Relaxed crystal structures

RbAgCrO4 (Cmcm), relaxed in r2SCAN+rVV10:
{"group": "Cmcm", "cell": {"a": 5.907, "b": 9.809, "c": 7.66}, "sites": [["Rb", "4c", 0, 0.3334, 0.25], ["Ag", "4a", 0, 0, 0], ["Cr", "4c", 0, 0.682, 0.25], ["O", "8f", 0, 0.2172, 0.5781], ["O", "8g", 0.2273, 0.5842, 0.25]]}

RbNaCrO4 (Cmcm), relaxed in r2SCAN+rVV10:
{"group": "Cmcm", "cell": {"a": 5.876, "b": 9.88, "c": 7.733}, "sites": [["Rb", "4c", 0, 0.326, 0.25], ["Na", "4a", 0, 0, 0], ["Cr", "4c", 0, 0.6727, 0.25], ["O", "8f", 0, 0.228, 0.5813], ["O", "8g", 0.2289, 0.5753, 0.25]]}

RbHgCrO4 (C2/m), relaxed in r2SCAN+rVV10:
{"group": "C2/m", "cell": {"a": 10.6, "b": 5.891, "c": 8.117, "beta": 109.9}, "sites": [["Hg", "4i", 0.1107, 0, 0.1228], ["Rb", "4i", 0.8037, 0, 0.3798], ["Cr", "4i", 0.4343, 0, 0.2392], ["O", "4i", 0.3051, 0, 0.3207], ["O", "4i", 0.3713, 0, 0.0278], ["O", "8j", 0.526, 0.2263, 0.3104]]}

RbAgCrO4 (P-3m1), relaxed in r2SCAN+rVV10:
{"group": "P-3m1", "cell": {"a": 5.709, "c": 7.465}, "sites": [["Ag", "1a", 0, 0, 0], ["Ag", "1b", 0, 0, 0.5], ["Rb", "2d", "1/3", "2/3", 0.8633], ["Cr", "2d", "1/3", "2/3", 0.304], ["O", "2d", "1/3", "2/3", 0.5183], ["O", "6i", 0.1758, 0.8242, 0.2263]]}

Rb5Ag3Cr4O16 (P-3m1), relaxed in r2SCAN+rVV10:
{"group": "P-3m1", "cell": {"a": 5.791, "c": 15.227}, "sites": [["Ag", "1a", 0, 0, 0], ["Rb", "1b", 0, 0, 0.5], ["Ag", "2c", 0, 0, 0.2423], ["Cr", "2d", "1/3", "2/3", 0.9009], ["O", "2d", "1/3", "2/3", 0.0059], ["O", "6i", 0.1775, 0.8225, 0.8635], ["Rb", "2d", "1/3", "2/3", 0.1746], ["Cr", "2d", "1/3", "2/3", 0.388], ["O", "2d", "1/3", "2/3", 0.4944], ["O", "6i", 0.1794, 0.8206, 0.3491], ["Rb", "2d", "1/3", "2/3", 0.6768]]}

RbAuCrO4 (Cmcm), relaxed in r2SCAN+rVV10:
{"group": "Cmcm", "cell": {"a": 6.643, "b": 9.543, "c": 7.904}, "sites": [["Rb", "4c", 0, 0.3317, 0.25], ["Au", "4a", 0, 0, 0], ["Cr", "4c", 0, 0.7014, 0.25], ["O", "8f", 0, 0.1979, 0.5759], ["O", "8g", 0.1974, 0.6019, 0.25]]}

Rb2Mg2Cr3O12 (P213), relaxed in r2SCAN+rVV10:
{"group": "P2_13", "cell": {"a": 10.349}, "sites": [["Rb", "4a", 0.0704, 0.0704, 0.0704], ["Rb", "4a", 0.2985, 0.2985, 0.2985], ["Mg", "4a", 0.5853, 0.5853, 0.5853], ["Mg", "4a", 0.853, 0.853, 0.853], ["Cr", "12b", 0.6274, 0.4585, 0.271], ["O", "12b", 0.6488, 0.4931, 0.4229], ["O", "12b", 0.7636, 0.4842, 0.1939], ["O", "12b", 0.5813, 0.3079, 0.2552], ["O", "12b", 0.5172, 0.5518, 0.2064]]}

RbAgCrO4 (P3m1), relaxed in r2SCAN+rVV10:
{"group": "P3m1", "cell": {"a": 5.767, "c": 7.566}, "sites": [["Ag", "1a", 0, 0, 0], ["Rb", "1a", 0, 0, 0.4976], ["Cr", "1b", "1/3", "2/3", 0.2768], ["O", "1b", "1/3", "2/3", 0.4905], ["O", "3d", 0.1782, 0.8218, 0.1994], ["Rb", "1b", "1/3", "2/3", 0.8488], ["Cr", "1c", "2/3", "1/3", 0.7197], ["O", "1c", "2/3", "1/3", 0.5022], ["O", "3d", 0.8209, 0.1791, 0.7962], ["Ag", "1c", "2/3", "1/3", 0.2033]]}
